Relaxed structures: P63/mmc Ti2InN(0001) on Imma Zn2SnO4(101) [spinel (111)]

8 cells of Ti2InN(0001) on 2 of Zn2SnO4(101), with [11-20] along [1-1-1]; the film is strained by +1.7% and −0.9% in the plane and −0.2% along its normal. The learned potential PET-MAD placed the film on the substrate, for up to three pairs of terminations. DFT then relaxed up to 6 Å on each side of the interface, with the rest of the substrate held and the rest of the film rigid, and the same atoms of each slab alone.

The interface (16 In, 16 N, 80 O, 20 Sn, 32 Ti and 40 Zn atoms), relaxed in r2SCAN+rVV10:
204
Lattice="-2.939 5.3651 0 -9.2958 -5.3651 0 0 0 50.4" pbc="T T F"
Zn -8.636 -0.339 6.777
Zn -8.955 -3.844 7.612
Zn -5.716 1.658 7.589
O -8.888 -1.935 7.694
O -10.181 0.592 7.669
O -7.394 0.719 7.659
O -4.175 0.649 7.798
O -1.223 0.619 7.835
O -5.74 3.475 7.781
O -5.854 -1.99 7.93
O -2.545 3.327 7.869
Zn -4.16 4.213 8.756
Sn -4.255 -1.083 8.87
Sn -2.668 1.545 8.874
Sn -8.783 1.63 8.95
Sn -10.418 -1.152 8.967
Zn -7.268 -1.124 9.116
O -8.858 -0.188 10.007
O -10.462 -2.86 10.116
O -7.276 -2.903 10.134
O -11.836 -0.321 10.126
O -5.735 -0.325 10.145
O -2.789 -0.178 10.077
O -7.302 2.487 10.103
O -4.04 2.52 10.089
Zn -5.608 1.558 10.723
Zn -8.883 -3.858 10.755
Zn -5.777 -1.985 11.407
Zn -2.704 3.379 11.369
Zn -8.966 -0.125 12.096
Zn -2.848 -0.125 12.096
O -8.915 -3.779 12.715
O -10.571 -1.108 12.704
O -7.317 -1.101 12.709
O -4.454 -1.108 12.704
O -5.736 1.586 12.715
O -8.874 1.756 12.704
O -2.757 1.756 12.704
O -4.139 4.264 12.709
Zn -10.49 -2.845 13.863
Sn -7.432 -2.845 13.863
Sn -11.96 -0.163 13.863
Sn -5.843 -0.163 13.863
Zn -7.312 2.52 13.863
Sn -4.253 2.52 13.863
O -8.928 -2.082 15.022
O -5.949 -1.912 15.011
O -10.485 0.775 15.017
O -7.231 0.782 15.022
O -4.368 0.775 15.017
O -1.114 0.782 15.022
O -5.75 3.283 15.022
O -2.77 3.453 15.011
Zn -8.837 -0.201 15.63
Zn -2.72 -0.201 15.63
Zn -9.027 -3.712 16.325
Zn -5.848 1.653 16.325
Zn -6.038 -1.859 17.019
Zn -2.86 3.506 17.019
O -10.508 -2.835 17.632
O -7.644 -2.842 17.628
O -8.927 -0.148 17.639
O -2.809 -0.148 17.639
O -12.065 0.022 17.628
O -5.947 0.022 17.628
O -7.329 2.53 17.632
O -4.466 2.523 17.628
Sn -9.033 -1.897 18.786
Zn -10.502 0.786 18.786
Sn -7.444 0.786 18.786
Zn -4.385 0.786 18.786
Sn -1.326 0.786 18.786
Sn -5.854 3.468 18.786
O -9.139 -3.646 19.934
O -10.421 -0.952 19.945
O -7.558 -0.959 19.941
O -4.304 -0.952 19.945
O -8.94 1.549 19.945
O -2.822 1.549 19.945
O -5.96 1.719 19.934
O -4.379 4.406 19.941
Zn -5.91 -1.935 20.553
Zn -2.731 3.43 20.553
Zn -9.039 -0.081 21.248
Zn -2.921 -0.081 21.248
Zn -9.229 -3.593 21.943
Zn -6.05 1.772 21.943
O -5.999 -1.882 22.562
O -9.137 -1.712 22.551
O -3.02 -1.712 22.551
O -10.52 0.796 22.555
O -7.656 0.789 22.551
O -4.402 0.796 22.555
O -1.538 0.789 22.551
O -2.821 3.483 22.562
Sn -10.634 -0.949 23.709
Zn -7.575 -0.949 23.709
Sn -4.516 -0.949 23.709
Sn -9.044 1.734 23.709
Sn -2.927 1.734 23.709
Zn -4.397 4.417 23.709
O -10.748 -2.693 24.864
O -7.494 -2.686 24.868
O -12.13 -0.185 24.868
O -6.013 -0.185 24.868
O -9.151 -0.015 24.857
O -3.033 -0.015 24.857
O -7.57 2.672 24.864
O -4.316 2.679 24.868
Zn -5.892 1.695 25.309
Zn -9.107 -3.671 25.51
Zn -6.343 -1.706 26.111
Zn -2.909 3.562 26.202
Zn -9.292 -0.007 26.84
Zn -3.052 0.089 26.832
O -6.42 -3.448 27.339
O -5.792 1.691 27.347
O -4.665 -0.958 27.432
O -7.616 -0.97 27.502
O -9.231 -3.596 27.598
O -10.848 -0.946 27.597
O -2.966 1.927 27.595
O -4.376 4.464 27.573
Zn -7.53 2.479 27.658
Sn -6.039 -0.031 28.601
Sn -7.731 -2.67 28.724
Sn -4.511 2.698 28.673
Sn -9.281 -5.33 28.753
Zn -10.734 -2.659 28.761
O -7.622 1.074 29.148
O -6.279 -1.677 29.844
O -4.73 0.987 29.841
O -5.962 3.505 29.803
O -7.816 -4.396 29.913
O -3.036 3.636 29.936
O -9.202 -1.88 29.963
O -1.343 0.99 29.978
Zn -3.047 0.016 30.186
Zn -8.915 0.116 30.22
Zn -7.575 2.533 30.401
Ti -9.16 -1.744 32
Ti -1.518 0.921 32.041
Ti -3.022 3.616 31.954
Ti -7.703 -4.385 32.058
Ti -3.104 -1.752 32.144
Ti -6.223 -1.707 32.111
Ti -4.642 0.939 32.074
Ti -7.649 0.932 32.377
N -9.27 -3.53 33.129
N -10.752 -0.85 33.127
N -4.625 -0.829 33.223
N -1.539 -0.833 33.198
N -3.036 1.841 33.156
N -6.255 -3.503 33.304
N -7.709 -0.89 33.32
N -6.061 1.862 33.307
Ti -9.315 -5.312 34.282
Ti -7.774 -2.653 34.342
Ti -10.783 -2.626 34.26
Ti -9.254 0.009 34.346
Ti -3.063 0.075 34.309
Ti -4.515 2.751 34.311
Ti -4.672 -2.596 34.367
Ti -6.116 0.052 34.373
In -7.782 -4.412 36.708
In -9.252 -1.73 36.708
In -6.193 -1.73 36.708
In -3.134 -1.73 36.708
In -7.662 0.953 36.708
In -4.604 0.953 36.708
In -1.545 0.953 36.708
In -3.014 3.635 36.708
Ti -7.739 -2.628 39.06
Ti -4.68 -2.627 39.06
Ti -9.208 0.055 39.06
Ti -6.149 0.055 39.06
Ti -3.091 0.055 39.06
Ti -0.032 0.055 39.06
Ti -4.56 2.738 39.06
Ti -1.501 2.738 39.06
N -9.284 -3.523 40.153
N -6.226 -3.523 40.153
N -10.754 -0.84 40.153
N -7.695 -0.84 40.153
N -4.636 -0.84 40.153
N -1.578 -0.84 40.153
N -6.106 1.842 40.153
N -3.047 1.842 40.153
Ti -7.771 -4.42 41.255
Ti -9.24 -1.738 41.255
Ti -6.181 -1.738 41.255
Ti -3.123 -1.738 41.255
Ti -7.651 0.945 41.255
Ti -4.592 0.945 41.255
Ti -1.533 0.945 41.255
Ti -3.003 3.627 41.255
In -9.312 -5.312 43.711
In -10.781 -2.63 43.711
In -7.723 -2.63 43.711
In -4.664 -2.63 43.711
In -9.192 0.053 43.711
In -6.133 0.053 43.711
In -3.075 0.053 43.711
In -4.544 2.736 43.711

The strained slab of P63/mmc Ti2InN(0001) alone (16 In, 16 N and 32 Ti atoms), relaxed in r2SCAN+rVV10:
64
Lattice="-2.939 5.3651 0 -9.2958 -5.3651 0 0 0 25.6" pbc="T T F"
Ti -7.752 -4.418 6.986
Ti -9.221 -1.735 6.986
Ti -6.163 -1.736 6.986
Ti -3.104 -1.735 6.986
Ti -7.632 0.947 6.985
Ti -4.574 0.947 6.986
Ti -1.515 0.947 6.986
Ti -2.984 3.63 6.986
N -9.265 -3.524 8.075
N -6.207 -3.525 8.075
N -10.735 -0.842 8.075
N -7.676 -0.842 8.075
N -4.618 -0.842 8.075
N -1.559 -0.842 8.075
N -6.087 1.841 8.075
N -3.028 1.841 8.075
Ti -9.308 -5.312 9.178
Ti -10.777 -2.629 9.178
Ti -7.719 -2.629 9.178
Ti -4.66 -2.629 9.178
Ti -9.188 0.053 9.178
Ti -6.13 0.053 9.178
Ti -3.071 0.053 9.178
Ti -4.54 2.736 9.178
In -7.768 -4.412 11.561
In -9.237 -1.73 11.561
In -6.178 -1.73 11.561
In -3.12 -1.73 11.561
In -7.648 0.953 11.561
In -4.589 0.953 11.561
In -1.531 0.953 11.561
In -3 3.635 11.561
Ti -9.313 -5.31 13.913
Ti -10.783 -2.628 13.913
Ti -7.724 -2.628 13.913
Ti -4.665 -2.628 13.913
Ti -9.193 0.055 13.913
Ti -6.135 0.055 13.913
Ti -3.076 0.055 13.913
Ti -4.545 2.737 13.913
N -9.27 -3.523 15.007
N -6.211 -3.523 15.007
N -10.739 -0.84 15.007
N -7.681 -0.84 15.007
N -4.622 -0.84 15.007
N -1.563 -0.84 15.007
N -6.091 1.842 15.007
N -3.033 1.842 15.007
Ti -7.756 -4.42 16.109
Ti -9.226 -1.738 16.109
Ti -6.167 -1.738 16.109
Ti -3.108 -1.738 16.109
Ti -7.636 0.945 16.109
Ti -4.578 0.945 16.109
Ti -1.519 0.945 16.109
Ti -2.989 3.627 16.109
In -9.297 -5.312 18.565
In -10.767 -2.63 18.565
In -7.708 -2.63 18.565
In -4.649 -2.63 18.565
In -9.178 0.053 18.565
In -6.119 0.053 18.565
In -3.06 0.053 18.565
In -4.53 2.735 18.565
